Relaxed structures: P63/mmc Mg(0001) on R-3m Ca2PI(0001)

7 cells of Mg(0001) on 4 of Ca2PI(0001), with [41-50] along [1-210]; the film is strained by +3.2% and +3.2% in the plane and −1.5% along its normal. The learned potential PET-MAD placed the film on the substrate, for up to three pairs of terminations. DFT then relaxed up to 6 Å on each side of the interface, with the rest of the substrate held and the rest of the film rigid, and the same atoms of each slab alone.

The interface (Ca24I12Mg35P12), relaxed in r2SCAN+rVV10:
83
Lattice="-8.578 0 0 4.289 -7.4288 0 0 0 48" pbc="T T F"
I 2.019 -6.265 6.524
I -0.126 -2.55 6.524
Ca 2.006 -3.798 8.57
Ca -0.139 -0.083 8.57
Ca 0.105 -7.373 8.749
Ca -2.04 -3.659 8.749
P -4.289 -4.953 9.956
P -6.433 -1.239 9.956
P -0.006 -4.959 10.191
P -2.15 -1.245 10.191
Ca -2.199 -6.225 11.432
Ca -4.344 -2.511 11.432
Ca 2.193 -6.166 11.512
Ca 0.048 -2.452 11.512
I -2.144 -3.714 13.745
I 2.145 -3.714 13.745
I -4.289 0 13.745
I 0 0 13.745
Ca -4.289 -4.952 16.028
Ca 0 -4.952 16.028
Ca -6.434 -1.238 16.028
Ca -2.144 -1.238 16.028
P -2.145 -6.191 17.435
P 2.144 -6.191 17.435
P -4.289 -2.476 17.435
P 0 -2.476 17.435
Ca -2.144 -3.714 18.842
Ca 2.145 -3.714 18.842
Ca -4.289 0 18.842
Ca 0 0 18.842
I -4.289 -4.952 21.125
I 0 -4.952 21.125
I -6.434 -1.238 21.125
I -2.144 -1.238 21.125
Ca -2.127 -6.175 23.4
Ca 2.116 -6.203 23.364
Ca -4.272 -2.463 23.402
Ca -0.031 -2.492 23.368
P -4.283 -7.425 24.711
P -6.429 -3.71 24.717
P -2.164 -3.723 24.862
P -4.306 -0.007 24.853
Ca -4.367 -5 26.129
Ca -6.501 -1.275 26.129
Ca 0.071 -4.914 26.227
Ca -2.075 -1.191 26.224
I 0.055 -2.439 28.247
I 2.196 -6.164 28.267
Mg -5.357 -1.122 31.345
Mg -3.503 -6.42 31.389
Mg -0.497 -5.379 31.44
Mg -5.972 -4.296 31.434
Mg -2.945 -3.247 31.386
Mg 0.141 -2.188 31.382
Mg -2.317 -0.078 31.414
Mg 0.166 -7.13 34.004
Mg 3.231 -6.07 33.991
Mg -2.292 -5.01 34.025
Mg 0.779 -3.935 34.011
Mg -4.734 -2.881 34.029
Mg -1.661 -1.823 34.012
Mg -7.18 -0.768 33.995
Mg -3.519 -6.427 36.555
Mg -0.456 -5.365 36.555
Mg -5.97 -4.304 36.555
Mg -2.907 -3.243 36.555
Mg 0.157 -2.182 36.555
Mg -5.358 -1.12 36.555
Mg -2.294 -0.059 36.555
Mg 0.162 -7.136 39.132
Mg 3.226 -6.075 39.132
Mg -2.289 -5.013 39.132
Mg 0.775 -3.952 39.132
Mg -4.74 -2.891 39.132
Mg -1.676 -1.83 39.132
Mg -7.191 -0.768 39.132
Mg -3.518 -6.426 41.709
Mg -0.454 -5.365 41.709
Mg -5.968 -4.304 41.709
Mg -2.905 -3.243 41.709
Mg 0.159 -2.181 41.709
Mg -5.356 -1.12 41.709
Mg -2.292 -0.059 41.709

The strained slab of P63/mmc Mg(0001) alone (Mg35), relaxed in r2SCAN+rVV10:
35
Lattice="-8.578 0 0 4.289 -7.4288 0 0 0 24" pbc="T T F"
Mg -3.537 -6.436 6.865
Mg -0.473 -5.376 6.864
Mg -5.987 -4.314 6.865
Mg -2.923 -3.254 6.866
Mg 0.14 -2.193 6.865
Mg -5.373 -1.131 6.861
Mg -2.311 -0.069 6.862
Mg 0.141 -7.146 9.434
Mg 3.204 -6.083 9.433
Mg -2.309 -5.021 9.434
Mg 0.752 -3.961 9.434
Mg -4.762 -2.9 9.434
Mg -1.696 -1.835 9.434
Mg -7.21 -0.777 9.433
Mg -3.536 -6.436 11.985
Mg -0.472 -5.375 11.985
Mg -5.986 -4.314 11.985
Mg -2.923 -3.253 11.985
Mg 0.141 -2.191 11.985
Mg -5.374 -1.13 11.985
Mg -2.31 -0.069 11.985
Mg 0.146 -7.146 14.561
Mg 3.209 -6.084 14.561
Mg -2.305 -5.023 14.561
Mg 0.759 -3.962 14.561
Mg -4.756 -2.901 14.561
Mg -1.692 -1.839 14.561
Mg -7.207 -0.778 14.561
Mg -3.534 -6.436 17.139
Mg -0.47 -5.375 17.139
Mg -5.985 -4.313 17.139
Mg -2.921 -3.252 17.139
Mg 0.142 -2.191 17.139
Mg -5.372 -1.13 17.139
Mg -2.308 -0.068 17.139
